Relaxed structures from a DFT study of these cases:
- MoCl5 adsorbed on a full inhibitor layer of (dimethylamino)dimethyl(octyl)silane (bound by SiMe2(nOct)(NMe2) → SiC11H26N* + CH3*; 1.3 per nm²) on bare W(110)
- MoCl5 adsorbed on a full inhibitor layer of (dimethylamino)dimethyl(octyl)silane (bound by SiMe2(nOct)(NMe2) → SiC11H26N* + CH3*; 1.3 per nm²), less one molecule per cell, on bare W(110)
- the reaction MoCl5 → MoCl4* + Cl* at a full inhibitor layer of (dimethylamino)dimethyl(octyl)silane (bound by SiMe2(nOct)(NMe2) → SiC11H26N* + CH3*; 1.3 per nm²), less one molecule per cell, on bare W(110)

They can include metastable forms and reference structures, such as a clean host or a free molecule. Learned potentials proposed many of the starting structures, and made any amorphous part.

A slab (C12Cl5H29MoNSiW84), relaxed in r2SCAN+rVV10 with the first 42 atoms held:
133
Lattice="12.9382 0 0 -5.9863 11.47 0 0 0 25" pbc="T T F"
W 3.862 0.273 6
W 11.586 0.819 6
W 6.373 1.365 6
W 1.159 1.912 6
W 8.883 2.458 6
W 3.669 3.004 6
W -1.545 3.55 6
W 6.179 4.096 6
W 0.965 4.643 6
W 8.69 5.189 6
W 3.476 5.735 6
W -1.738 6.281 6
W 5.986 6.827 6
W 0.772 7.374 6
W 8.497 7.92 6
W 3.283 8.466 6
W -1.931 9.012 6
W 5.793 9.558 6
W 0.579 10.104 6
W -4.635 10.651 6
W 3.09 11.197 6
W 0 0 8.235
W 7.724 0.546 8.235
W 2.51 1.092 8.235
W 10.235 1.639 8.235
W 5.021 2.185 8.235
W -0.193 2.731 8.235
W 7.531 3.277 8.235
W 2.317 3.823 8.235
W 10.042 4.37 8.235
W 4.828 4.916 8.235
W -0.386 5.462 8.235
W 7.338 6.008 8.235
W 2.124 6.554 8.235
W -3.09 7.101 8.235
W 4.635 7.647 8.235
W -0.579 8.193 8.235
W 7.145 8.739 8.235
W 1.931 9.285 8.235
W -3.283 9.832 8.235
W 4.441 10.378 8.235
W -0.772 10.924 8.235
W 3.856 0.267 10.489
W 11.581 0.823 10.471
W 6.369 1.352 10.479
W 1.167 1.906 10.474
W 8.888 2.445 10.489
W 3.648 3.014 10.461
W -1.537 3.565 10.49
W 6.172 4.094 10.48
W 0.956 4.642 10.466
W 8.681 5.18 10.479
W 3.461 5.734 10.463
W -1.749 6.269 10.467
W 5.981 6.819 10.477
W 0.758 7.359 10.475
W 8.501 7.919 10.461
W 3.281 8.466 10.48
W -1.919 9.018 10.455
W 5.802 9.544 10.452
W 0.597 10.109 10.476
W -4.629 10.665 10.47
W 3.11 11.191 10.466
W 0.021 0.003 12.633
W 10.289 1.685 12.649
W 5.013 2.133 12.644
W 2.367 3.846 12.638
W 7.36 6.075 12.646
W 2.161 6.538 12.622
W -3.116 7.127 12.595
W -0.596 8.19 12.591
W 7.082 8.697 12.604
W 1.899 9.219 12.618
W -3.333 9.829 12.638
W 4.461 10.342 12.642
W 7.699 0.545 12.733
W 2.464 1.082 12.708
W -0.244 2.76 12.675
W 7.481 3.268 12.677
W 10.01 4.384 12.696
W 4.837 4.92 12.658
W 4.617 7.667 12.653
W -0.779 10.857 12.744
W -0.381 5.486 12.76
C -4.319 11.116 14.359
Cl 9.598 0.243 14.55
Mo 6.245 1.225 14.616
Cl 6.558 4.819 14.579
H -3.912 10.078 14.616
H -5.406 11.006 14.647
H 9.264 4.62 14.674
Cl 2.824 2.627 14.764
Si -1.079 3.934 14.893
N -0.368 5.685 14.976
H 2.085 0.26 15.161
H -2.204 6.733 15.193
H 1.463 6.706 15.243
H 1.587 4.929 15.325
H 4.585 7.527 15.342
Cl -0.95 10.734 15.284
C 10.029 4.173 15.358
H -0.74 7.723 15.381
H 12.058 0.714 15.632
C 0.969 5.782 15.59
C -1.188 6.741 15.59
H 5.57 9.805 15.603
H 9.6 3.225 15.681
H 9.997 4.872 16.2
H 6.013 7.047 16.239
H 4.152 5.287 16.251
C 4.957 7.309 16.362
H 0.663 3.02 16.462
Cl 7.185 2.136 16.565
C -0.403 3.248 16.553
C 12.213 0.725 16.718
H 0.891 5.837 16.682
H -1.224 6.616 16.681
C 5.724 9.706 16.686
H 6.78 9.43 16.815
H 0.351 0.579 16.875
C 4.186 6.134 16.941
C 11.812 2.091 17.245
H 10.725 2.202 17.168
H -0.475 4.139 17.192
H 3.157 6.425 17.169
C 4.836 8.578 17.194
H 3.79 8.912 17.186
H 4.377 11.266 17.282
C 5.45 11.048 17.35
H 4.643 5.789 17.871
H 5.076 8.355 18.241
H -0.904 2.134 18.318
H 5.677 10.991 18.422
